Relaxed structures from a DFT study of an O vacancy holding one H in amorphous InGaZnO4 of low density (4.75 g/cm³)

They can include metastable forms and reference structures, such as a clean host or a free molecule. Learned potentials proposed many of the starting structures, and made any amorphous part.

A periodic cell (Ga24HIn24O95Zn24, charge +1), relaxed in HSE06:
168
Lattice="13.7055 0 0 0 13.7055 0 0 0 13.7055" pbc="T T T"
Zn 12.095 11.51 0.02
In 6.944 1.51 0.064
O 7.537 8.249 0.182
O 2.36 12.688 0.166
Zn 1.131 10.999 0.252
Ga 7.617 6.435 0.37
Ga 3.139 8.295 0.363
O 4.878 7.989 0.717
O 10.329 11.534 0.741
O 11.777 6.243 0.846
Ga 10.386 7.503 0.786
In 4.032 11.421 0.87
O 8.517 0.548 0.984
O 6.32 5.266 0.959
In 0.068 6.847 1.098
O 2.502 9.93 1.137
O 5.935 10.659 1.062
Zn 3.799 2.139 1.162
O 9.189 6.142 1.232
In 10.318 4.456 1.271
O 2.144 7.057 1.254
In 1.017 0.202 1.386
Zn 11.945 1.655 1.409
O 5.64 2.337 1.35
O 13.476 12.153 1.378
Ga 6.426 8.94 1.578
O 11.985 3.537 1.88
Zn 5.007 6.448 1.928
O 8.775 3.197 1.996
O 2.255 1.718 2.124
Zn 6.798 3.77 2.137
O 10.623 8.675 2.098
O 13.492 8.597 2.227
In 9.736 10.537 2.37
Ga 9.07 1.452 2.558
O 7.867 9.714 2.614
O 10.793 0.929 2.817
O 0.582 5.597 2.761
Zn 1.583 9.112 2.827
O 3.929 12.24 2.769
O 3.816 5.324 2.932
Ga 2.287 6.287 3.011
O 6.059 7.728 3.022
Ga 12.04 8.727 3.338
O 13.321 1.76 3.372
In 13.275 11.8 3.436
In 13.308 3.947 3.491
O 1.229 13.32 3.485
O 11.603 10.559 3.646
O 2.503 7.858 3.924
O 1.243 10.674 3.908
Ga 2.481 11.99 3.86
O 6.355 3.859 3.958
In 1.716 1.563 4.13
O 9.034 11.551 4.127
O 8.337 1.175 4.23
Ga 11.91 0.979 4.306
Ga 7.593 10.306 4.3
Zn 5.055 12.706 4.281
Zn 4.845 4.866 4.487
O 1.248 3.477 4.75
Ga 5.928 7.891 4.84
O 12.251 12.962 4.803
O 11.874 7.944 4.908
O 5.761 0.7 4.988
O 12.103 4.813 4.971
O 6.504 11.651 4.954
Zn 10.734 11.773 5.066
In 7.177 2.633 5.273
In 7.893 13.163 5.309
O 3.309 12.493 5.387
O 7.293 8.998 5.509
O 4.636 8.963 5.618
O 5.71 6.275 5.68
O 2.9 1.773 5.949
O 11.396 1.797 5.859
In 12.947 6.586 5.852
In 10.698 3.763 5.993
In 2.718 8.303 6.003
O 3.801 4.498 6.115
O 1.248 6.774 6.127
Ga 4.631 1.157 6.34
Ga 2.261 3.57 6.275
O 8.711 3.42 6.445
O 9.727 12.697 6.464
Zn 5.964 9.979 6.711
O 5.894 2.443 7.03
Ga 3.025 11.641 6.978
Ga 4.609 5.874 7.081
O 2.044 10.022 7.075
Zn 10.759 0.512 7.217
O 7.251 13.426 7.389
O 4.681 11.171 7.551
O 3.395 7.073 7.701
O 4.42 0.074 7.794
O 1.403 4.054 7.806
O 10.741 4.742 7.816
O 13.076 6.476 7.952
Zn 8.736 12.011 7.965
In 1.484 6.154 8.144
O 7.176 10.834 8.133
Zn 7.62 1.395 8.191
Ga 5.857 12.395 8.197
O 1.823 12.481 8.218
O 9.551 1.546 8.389
Zn 9.308 3.584 8.419
O 5.181 5.027 8.647
Ga 5.407 3.213 8.656
In 2.746 0.655 8.874
O 11.645 13.38 8.852
Ga 11.886 5.584 8.969
Zn 13.617 13.294 9.011
O 0.803 1.29 9.068
Zn 0.3 3.105 9.088
In 1.553 10.452 9.077
O 3.938 2.396 9.425
O 6.91 2.582 9.578
O 9.227 11.747 9.8
O 12.718 4.228 9.944
Zn 7.836 10.26 9.888
Zn 10.365 0.885 10.023
O 13.426 11.503 9.987
O 5.924 12.72 10.024
O 2.14 6.076 10.134
O 3.325 10.656 10.076
O 0.71 8.895 10.218
In 11.226 11.789 10.207
O 9.481 3.656 10.338
In 4.155 5.791 10.345
O 8.69 8.519 10.344
O 11.27 6.667 10.371
O 11.453 9.746 10.739
O 5.207 7.469 10.802
O 3.051 0.099 10.922
Zn 11.287 3.394 10.949
Ga 10.373 8.254 10.883
Zn 4.181 12.207 10.895
Ga 8.116 2.694 11.021
Ga 13.261 9.945 11.124
O 8.621 0.849 11.152
O 11.735 1.567 11.204
In 4.334 9.334 11.244
Ga 7.092 13.465 11.187
O 6.483 9.813 11.312
In 4.372 2.16 11.437
Zn 1.415 7.402 11.369
O 4.731 4.222 11.603
In 7.139 7.85 11.587
O 5.887 0.865 12.117
O 7.542 5.99 12.283
In 11.946 6.189 12.3
O 2.811 8.394 12.3
O 11.312 12.793 12.251
Ga 2.197 0.321 12.518
O 4.485 11.201 12.535
O 7.678 12.352 12.529
O 7.547 3.146 12.675
Zn 6.228 4.605 12.691
O 0.121 6.782 12.69
O 10.518 7.742 12.682
Ga 12.26 0.79 12.765
O 11.278 4.199 12.839
O 13.415 10.417 12.861
Zn 6.46 10.908 12.929
O 0.437 0.605 13.013
O 3.162 1.803 13.057
H 12.045 3.811 13.286
In 9.449 12.973 13.298
